Relaxed surfaces of Sr2Sb2O7 (Fd-3m)

Miller indices refer to the conventional cell with roughly a = 10.6 Å. A slab's termination, or an adsorbate's site, needn't be the most stable one. Unless it was free, the lattice is the bulk crystal's, which may come from another functional.

A (110) slab (42 O, 12 Sb and 12 Sr atoms), relaxed in r2SCAN with the first 22 atoms held:
66
Lattice="7.4923 0 0 0 10.5958 0 0 0 25.1904" pbc="T T F"
O 4.171 1.324 11.446
O 7.067 1.324 11.446
O 0.425 9.271 11.446
O 3.321 9.271 11.446
Sr 1.873 2.649 11.871
Sb 5.619 2.649 11.871
Sb 1.873 7.947 11.871
Sr 5.619 7.947 11.871
O 4.171 3.973 12.296
O 7.067 3.973 12.296
O 0.425 6.622 12.296
O 3.321 6.622 12.296
Sr 0 0 13.744
Sr 3.746 0 13.744
O 1.873 1.324 13.744
O 5.619 1.926 13.744
O 1.873 4.574 13.744
Sb 0 5.298 13.744
Sb 3.746 5.298 13.744
O 5.619 6.021 13.744
O 1.873 8.67 13.744
O 5.619 9.271 13.744
O 4.156 3.675 7.634
O 7.083 3.675 7.634
O 0.41 6.921 7.634
O 3.337 6.921 7.634
Sr 1.873 2.517 7.945
Sr 5.619 8.078 7.945
Sb 5.619 2.66 8.274
Sb 1.873 7.936 8.274
O 4.207 1.259 8.56
O 7.031 1.259 8.56
O 0.461 9.336 8.56
O 3.285 9.336 8.56
Sr 0 5.298 9.623
Sr 3.746 5.298 9.623
O 1.873 3.885 9.805
O 5.619 6.711 9.805
Sb 0 0 9.982
Sb 3.746 0 9.982
O 1.873 0.767 10.023
O 5.619 9.829 10.023
O 5.619 3.441 10.083
O 1.873 7.155 10.083
O 4.11 3.987 15.176
O 7.129 3.987 15.176
O 0.363 6.609 15.176
O 3.383 6.609 15.176
Sb 5.619 2.746 15.628
Sb 1.873 7.85 15.628
Sr 1.873 2.723 15.669
Sr 5.619 7.873 15.669
O 4.145 1.343 15.984
O 7.094 1.343 15.984
O 0.398 9.253 15.984
O 3.348 9.253 15.984
Sb 0 0 17.339
Sb 3.746 0 17.339
O 5.619 3.432 17.383
O 1.873 7.164 17.383
Sr 0 5.298 17.583
Sr 3.746 5.298 17.583
O 1.873 3.969 17.694
O 5.619 6.627 17.694
O 1.873 0.543 17.776
O 5.619 10.053 17.776

A (331) slab (70 O, 20 Sb and 20 Sr atoms), relaxed in r2SCAN with the first 44 atoms held:
110
Lattice="7.4923 0 0 3.7462 16.3292 0 0 0 27.4163" pbc="T T F"
O 1.873 1.564 11.484
Sb 3.746 0.859 11.65
Sb 7.492 0.859 11.65
Sr 5.619 9.024 11.65
Sb 9.365 9.024 11.65
O 5.619 0.155 11.816
O 3.321 7.832 12.368
O 7.917 7.832 12.368
O 5.619 13.906 12.424
O 9.365 13.321 12.562
O 4.171 2.481 12.756
O 7.067 2.481 12.756
Sr 1.873 3.867 12.866
Sb 5.619 3.867 12.866
Sr 3.746 12.032 12.866
Sr 7.492 12.032 12.866
O 4.171 5.254 12.975
O 7.067 5.254 12.975
O 5.619 10.743 13.169
O 9.365 10.158 13.307
O 4.171 16.232 13.363
O 7.067 16.232 13.363
O 5.619 7.58 13.915
Sb 3.746 6.875 14.081
Sb 7.492 6.875 14.081
Sb 5.619 15.04 14.081
Sr 9.365 15.04 14.081
O 1.873 6.171 14.247
O 4.171 13.848 14.798
O 7.067 13.848 14.798
O 5.619 3.593 14.855
O 1.873 3.008 14.993
O 3.321 8.497 15.187
O 7.917 8.497 15.187
Sr 3.746 1.719 15.296
Sr 7.492 1.719 15.296
Sr 5.619 9.883 15.296
Sb 9.365 9.883 15.296
O 3.321 11.27 15.406
O 7.917 11.27 15.406
O 5.619 0.43 15.6
O 5.619 16.174 15.738
O 4.171 5.918 15.794
O 7.067 5.918 15.794
O 1.873 1.204 7.414
O 3.348 7.251 7.649
O 7.89 7.251 7.649
Sr 5.619 8.315 7.74
Sb 9.365 8.336 8.045
O 3.302 9.861 7.998
O 7.937 9.861 7.998
Sr 3.896 16.153 8.003
Sr 7.342 16.153 8.003
O 9.365 15.215 8.117
O 4.186 3.968 8.522
O 7.052 3.968 8.522
O 5.619 14.452 8.546
Sr 1.873 3.079 8.882
O 5.619 10.69 9.107
O 9.365 12.01 9.163
Sb 3.679 11.209 9.334
Sb 7.56 11.209 9.334
Sb 5.619 3.085 9.364
O 5.619 7.491 9.849
O 4.207 1.695 9.904
O 7.032 1.695 9.904
O 1.873 7.994 9.991
Sr 3.77 6.003 10.094
Sr 7.469 6.003 10.094
O 4.149 12.809 10.349
O 7.089 12.809 10.349
Sb 5.619 14.231 10.429
Sr 9.365 14.277 10.378
O 1.873 4.735 10.604
O 4.137 15.558 10.576
O 7.102 15.558 10.576
O 5.619 4.227 10.947
O 3.343 10.21 10.961
O 7.896 10.21 10.961
O 9.365 13.637 16.293
Sb 3.742 12.905 16.534
Sb 7.497 12.905 16.534
Sr 1.873 4.788 16.579
Sb 5.619 4.791 16.573
O 5.619 12.187 16.7
O 4.162 3.52 17.23
O 7.077 3.52 17.23
O 9.365 9.493 17.202
O 0.284 0.89 17.592
O 3.462 0.89 17.592
O 5.619 9.121 17.592
O 4.141 14.526 17.594
O 7.097 14.526 17.594
Sr 9.365 15.769 17.738
Sb 5.619 15.861 17.746
Sr 3.799 7.691 18.029
Sr 7.44 7.691 18.029
O 5.619 5.887 18.115
O 1.873 6.456 18.203
O 3.281 11.98 18.189
O 7.957 11.98 18.189
Sb 3.699 2.389 18.788
Sb 7.54 2.389 18.788
O 1.873 3.198 18.756
Sb 9.365 10.637 18.789
Sr 5.619 10.896 19.068
O 5.619 2.071 19.393
O 1.873 0.041 19.552
O 3.354 9.799 19.623
O 7.885 9.799 19.623

A (111) slab (28 O, 8 Sb and 8 Sr atoms), relaxed in r2SCAN with the first 18 atoms held:
44
Lattice="7.4923 0 0 -3.7462 6.4885 0 0 0 26.1056" pbc="T T F"
O 4.171 0.245 11.453
O 7.067 0.245 11.453
O 5.619 2.753 11.453
Sb 0 2.163 11.87
Sb 3.746 2.163 11.87
Sr -1.873 5.407 11.87
Sb 1.873 5.407 11.87
O 1.873 1.572 12.288
O 0.425 4.08 12.288
O 3.321 4.08 12.288
O -0.425 1.917 13.817
O 4.171 1.917 13.817
O 1.873 5.898 13.817
O -1.873 5.407 14.165
Sr 1.873 1.081 14.929
Sb 5.619 1.081 14.929
Sr 0 4.326 14.929
Sr 3.746 4.326 14.929
O 5.619 1.081 7.751
O 1.873 1.53 7.906
O 0.388 4.102 7.906
O 3.358 4.102 7.906
Sr 3.757 0.006 8.58
Sr 7.482 0.006 8.58
Sr 5.619 3.232 8.58
Sb 1.873 3.244 8.8
O -1.873 5.407 9.442
O 0.388 2.387 9.993
O 3.358 2.387 9.993
O 1.873 4.959 9.993
O 1.873 3.244 15.974
O 4.187 0.255 16.071
O 7.051 0.255 16.071
O 5.619 2.735 16.071
O 1.873 0.604 17.751
O -0.413 4.564 17.751
O 4.159 4.564 17.751
Sb 3.798 0.03 17.977
Sb 7.441 0.03 17.977
Sb 5.619 3.185 17.977
Sr 1.873 3.244 18.184
O -0.436 1.911 18.577
O 4.182 1.911 18.577
O 1.873 5.91 18.577

A (211) slab (70 O, 20 Sb and 20 Sr atoms), relaxed in r2SCAN with the first 40 atoms held:
110
Lattice="7.4923 0 0 0 18.3524 0 0 0 26.2142" pbc="T T F"
O 0.425 2.641 11.19
O 3.321 2.641 11.19
O 0.425 7.229 11.19
O 3.321 7.229 11.19
O 5.619 8.759 11.535
O 5.619 13.347 11.535
Sb 1.873 6.117 12.026
Sr 5.619 6.117 12.026
O 1.873 13 12.026
Sr 1.873 15.294 12.026
Sb 5.619 15.294 12.026
O 1.873 17.588 12.026
O 5.619 3.476 12.516
O 5.619 17.241 12.516
O 0.425 5.006 12.862
O 3.321 5.006 12.862
O 0.425 9.594 12.862
O 3.321 9.594 12.862
Sb 0 3.059 13.107
Sb 3.746 3.059 13.107
Sr 0 12.235 13.107
Sr 3.746 12.235 13.107
O 4.171 1.112 13.353
O 7.067 1.112 13.353
O 4.171 14.876 13.353
O 7.067 14.876 13.353
O 1.873 2.641 13.698
O 1.873 7.229 13.698
Sr 1.873 0 14.189
Sb 5.619 0 14.189
O 5.619 6.882 14.189
Sb 1.873 9.176 14.189
Sr 5.619 9.176 14.189
O 5.619 11.47 14.189
O 1.873 11.123 14.679
O 1.873 15.711 14.679
O 4.171 3.476 15.025
O 7.067 3.476 15.025
O 4.171 17.241 15.025
O 7.067 17.241 15.025
O 1.873 6.767 7.297
Sr 5.619 17.813 7.516
Sb 5.619 9.256 7.907
O 5.619 15.294 8.131
O 0.289 16.803 8.099
O 3.457 16.803 8.099
O 5.619 11.155 8.232
O 0.374 3.613 8.664
O 3.372 3.613 8.664
Sr 0.189 6.056 8.712
Sr 3.557 6.056 8.712
Sb 3.797 15.168 8.901
Sb 7.441 15.168 8.901
O 4.15 8.722 9.077
O 7.089 8.722 9.077
O 4.076 13.242 9.105
O 7.163 13.242 9.105
O 1.873 14.652 9.257
O 5.619 0.652 9.425
O 1.873 1.151 9.459
O 5.619 5.564 9.568
Sb 1.873 3.044 9.741
Sr 5.619 3.084 9.701
Sr 1.873 12.121 9.85
Sb 5.619 12.204 9.877
O 1.873 5.108 10.379
O 1.873 9.648 10.428
O 4.167 11.1 10.71
O 7.072 11.1 10.71
O 4.165 15.717 10.728
O 7.074 15.717 10.728
Sr 0.06 0.118 10.754
Sr 3.686 0.118 10.754
Sb 0.022 9.151 10.957
Sb 3.724 9.151 10.957
Sr 0.015 5.993 15.276
Sr 3.731 5.993 15.276
Sb 0 15.299 15.33
Sb 3.746 15.299 15.33
O 0.413 8.655 15.447
O 3.333 8.655 15.447
O 0.409 13.3 15.479
O 3.337 13.3 15.479
O 5.619 14.689 15.768
O 5.619 1.01 15.86
Sr 5.619 12.231 16.319
Sb 5.619 2.965 16.419
Sb 1.873 12.323 16.433
O 1.873 5.399 16.489
O 1.873 0.667 16.571
Sr 1.873 3.055 16.602
O 5.619 5.136 16.845
O 5.619 9.599 17.017
O 0.311 11.06 17.125
O 3.435 11.06 17.125
O 0.151 15.764 17.166
O 3.595 15.764 17.166
Sb 0.097 9.166 17.277
Sb 3.65 9.166 17.277
Sr 3.873 18.324 17.469
Sr 7.366 18.324 17.469
O 4.153 2.593 17.573
O 7.086 2.593 17.573
O 4.149 7.412 17.905
O 7.089 7.412 17.905
O 1.873 8.881 18.049
O 1.873 13.178 18.07
Sr 5.619 15.281 18.361
Sb 5.619 6.189 18.464
O 5.619 17.473 18.815
